Relaxed surfaces of Zr2Ti3Si4 (P21/c)

Miller indices refer to the conventional cell with roughly a = 6.8 Å, b = 6.8 Å, c = 6.7 Å, beta = 109.1°. A slab's termination, or an adsorbate's site, needn't be the most stable one. Unless it was free, the lattice is the bulk crystal's, which may come from another functional.

A (100) slab (16 Si, 12 Ti and 8 Zr atoms), relaxed in RPBE:
36
Lattice="6.6942 0 0 0 6.8778 0 0 0 26.993" pbc="T T F"
Si 0.112 0.123 7.551
Si 3.459 3.316 7.551
Zr 1.207 4.611 8.327
Zr 4.554 5.706 8.327
Ti 2.199 1.259 8.531
Ti 5.546 2.18 8.531
Si 5.856 4.279 10.189
Si 2.509 6.038 10.189
Si 4.217 0.888 10.259
Si 0.87 2.551 10.259
Ti 3.351 3.44 10.289
Ti 0.004 6.876 10.289
Ti 1.164 4.649 11.844
Ti 4.511 5.668 11.844
Zr 2.226 1.193 12.238
Zr 5.573 2.246 12.238
Si 3.358 3.693 12.992
Si 0.011 6.623 12.992
Si 4.437 0.255 14.001
Si 1.089 3.184 14.001
Zr 5.568 4.632 14.755
Zr 2.221 5.685 14.755
Ti 6.631 1.21 15.149
Ti 3.284 2.229 15.149
Ti 4.443 0.002 16.704
Ti 1.096 3.437 16.704
Si 3.577 4.327 16.734
Si 0.23 5.989 16.734
Si 1.938 0.84 16.804
Si 5.285 2.599 16.804
Ti 5.595 4.697 18.462
Ti 2.248 5.619 18.462
Zr 6.588 1.172 18.666
Zr 3.24 2.267 18.666
Si 0.988 3.562 19.442
Si 4.335 6.755 19.442

A (100) slab with H added as an adsorbate (1 H, 16 Si, 12 Ti and 8 Zr atoms), relaxed in RPBE with the first 24 atoms held:
37
Lattice="6.6942 0 0 0 6.8778 0 0 0 26.993" pbc="T T F"
Si 0.112 0.123 6.301
Si 3.459 3.316 6.301
Zr 1.207 4.611 7.077
Zr 4.554 5.706 7.077
Ti 2.199 1.259 7.281
Ti 5.546 2.18 7.281
Si 5.856 4.279 8.939
Si 2.509 6.038 8.939
Si 4.217 0.888 9.009
Si 0.87 2.551 9.009
Ti 3.351 3.44 9.039
Ti 0.004 6.876 9.039
Ti 1.164 4.649 10.594
Ti 4.511 5.668 10.594
Zr 2.226 1.193 10.988
Zr 5.573 2.246 10.988
Si 3.358 3.693 11.742
Si 0.011 6.623 11.742
Si 4.437 0.255 12.751
Si 1.089 3.184 12.751
Zr 5.568 4.632 13.505
Zr 2.221 5.685 13.505
Ti 6.631 1.21 13.899
Ti 3.284 2.229 13.899
Si 0.228 5.983 15.41
Ti 1.095 3.442 15.459
Si 3.585 4.336 15.521
Ti 4.452 6.875 15.456
Si 1.937 0.826 15.556
Si 5.294 2.608 15.57
Ti 5.684 4.756 17.243
Ti 2.144 5.608 17.256
Zr 6.577 1.084 17.425
Zr 3.262 2.261 17.412
H 0.429 6.059 18.108
Si 0.995 3.43 18.179
Si 4.252 6.739 18.171
